Relaxed structures: Fm-3m TiN(100) on F-43m AlSb(110)

6 cells of TiN(100) on 2 of AlSb(110), with [011] along [001]; the film is strained by +3.0% and −2.9% in the plane and +0.1% along its normal. The learned potential PET-MAD placed the film on the substrate, for up to three pairs of terminations. DFT then relaxed up to 6 Å on each side of the interface, with the rest of the substrate held and the rest of the film rigid, and the same atoms of each slab alone.

The strained slab of Fm-3m TiN(100) alone (36 N and 36 Ti atoms), relaxed in r2SCAN+rVV10:
72
Lattice="0 6.1652 0 -8.7189 0 0 0 0 24" pbc="T T F"
N -6.542 2.951 6.68
N -3.635 2.951 6.68
N -0.729 2.951 6.68
N -6.541 6.034 6.68
N -3.635 6.034 6.68
N -0.729 6.034 6.68
Ti -7.995 1.41 6.849
Ti -5.088 1.41 6.849
Ti -2.182 1.41 6.849
Ti -7.995 4.493 6.849
Ti -5.088 4.492 6.849
Ti -2.182 4.493 6.849
N -7.995 1.41 8.823
N -5.088 1.41 8.823
N -2.182 1.41 8.823
N -7.995 4.493 8.823
N -5.088 4.493 8.823
N -2.182 4.493 8.823
Ti -6.541 2.952 8.863
Ti -3.635 2.951 8.863
Ti -0.729 2.952 8.863
Ti -6.541 6.034 8.863
Ti -3.635 6.035 8.863
Ti -0.729 6.034 8.863
Ti -7.995 1.41 10.914
Ti -5.088 1.41 10.914
Ti -2.182 1.41 10.914
Ti -7.995 4.493 10.915
Ti -5.088 4.493 10.915
Ti -2.182 4.493 10.915
N -6.542 2.951 10.972
N -3.635 2.951 10.972
N -0.729 2.951 10.972
N -6.541 6.034 10.972
N -3.635 6.034 10.972
N -0.729 6.034 10.972
N -7.993 1.41 13.044
N -5.087 1.41 13.044
N -2.181 1.41 13.044
N -7.993 4.493 13.044
N -5.087 4.493 13.044
N -2.181 4.493 13.044
Ti -6.542 2.953 13.071
Ti -3.636 2.953 13.071
Ti -0.73 2.953 13.071
Ti -6.542 6.035 13.071
Ti -3.636 6.035 13.071
Ti -0.73 6.035 13.071
Ti -7.995 1.409 15.152
Ti -5.089 1.409 15.152
Ti -2.183 1.409 15.152
N -6.54 2.951 15.171
N -3.634 2.951 15.171
N -0.728 2.951 15.171
Ti -7.995 4.492 15.152
Ti -5.089 4.492 15.152
Ti -2.183 4.492 15.152
N -6.54 6.033 15.171
N -3.634 6.033 15.171
N -0.728 6.033 15.171
Ti -6.541 2.95 17.151
Ti -3.634 2.95 17.151
Ti -0.728 2.95 17.151
Ti -6.541 6.032 17.151
Ti -3.634 6.032 17.151
Ti -0.728 6.032 17.151
N -7.993 1.411 17.33
N -5.086 1.411 17.33
N -2.18 1.411 17.33
N -7.993 4.493 17.33
N -5.086 4.493 17.33
N -2.18 4.493 17.33
